Relaxed structures from a DFT study of anatase TiO2; (001) film clamped to the lattice of SrRuO3

They can include metastable forms, forms that only their symmetry keeps from distorting, and reference structures, such as a clean host or a free molecule. Many lattices were held, and may come from another functional. Learned potentials proposed many of the starting structures, and made any amorphous part.

A crystal, started in the perovskite structure (SrRuO3), loosely relaxed in PBEsol with the lattice free:
{"group": "I4/mcm", "cell": {"a": 5.55, "c": 7.702}, "sites": [["O", "4a", 0, 0, 0.25], ["O", "8h", 0.2006, 0.2994, 0.5], ["Ru", "4c", 0, 0, 0], ["Sr", "4b", 0, 0.5, 0.25]]}

A crystal, started in the anatase structure (TiO2), relaxed in PBEsol while clamped as a (001) film:
{"group": "P4_12_12", "cell": {"a": 3.9, "c": 9.118}, "sites": [["O", "8b", 0.243, 0.7447, 0.5369], ["Ti", "4a", 0.2249, 0.2249, 0.5]]}

A crystal, started in the perovskite structure (SrRuO3), loosely relaxed in r2SCAN+rVV10 with the lattice free:
{"group": "I4/mcm", "cell": {"a": 5.568, "c": 7.709}, "sites": [["O", "4a", 0, 0, 0.25], ["O", "8h", 0.2039, 0.2961, 0.5], ["Ru", "4c", 0, 0, 0], ["Sr", "4b", 0, 0.5, 0.25]]}

A crystal, started in the anatase structure (TiO2), relaxed in r2SCAN+rVV10 while clamped as a (001) film:
{"group": "P4_12_12", "cell": {"a": 3.91, "c": 9.095}, "sites": [["O", "8b", 0.2427, 0.7441, 0.5365], ["Ti", "4a", 0.2232, 0.2232, 0.5]]}

A crystal, started in the perovskite structure (SrRuO3), loosely relaxed in LDA with the lattice free:
{"group": "I4/mcm", "cell": {"a": 5.486, "c": 7.669}, "sites": [["O", "4a", 0, 0, 0.25], ["O", "8h", 0.2002, 0.2998, 0.5], ["Ru", "4c", 0, 0, 0], ["Sr", "4b", 0, 0.5, 0.25]]}

A crystal, started in the anatase structure (TiO2), relaxed in LDA while clamped as a (001) film:
{"group": "P4_12_12", "cell": {"a": 3.864, "c": 9.049}, "sites": [["O", "8b", 0.2451, 0.7455, 0.5363], ["Ti", "4a", 0.2342, 0.2342, 0.5]]}
